Relaxed crystal structures

GaAl2Te3 (C2/m), relaxed in HSE06:
{"group": "C2/m", "cell": {"a": 19.117, "b": 4.101, "c": 11.176, "beta": 110.09}, "sites": [["Ga", "4i", 0.2365, 0, 0.3159], ["Al", "4i", 0.1399, 0, 0.4183], ["Al", "4i", 0.4355, 0, 0.9133], ["Te", "4i", 0.1501, 0, 0.0681], ["Te", "4i", 0.1693, 0, 0.6663], ["Te", "4i", 0.4505, 0, 0.6808]]}

GaAlTe2 (P-6m2), relaxed in HSE06:
{"group": "P-6m2", "cell": {"a": 4.089, "c": 18.594}, "sites": [["Ga", "2g", 0, 0, 0.0659], ["Al", "2h", "1/3", "2/3", 0.431], ["Te", "2g", 0, 0, 0.3633], ["Te", "2i", "2/3", "1/3", 0.1334]]}
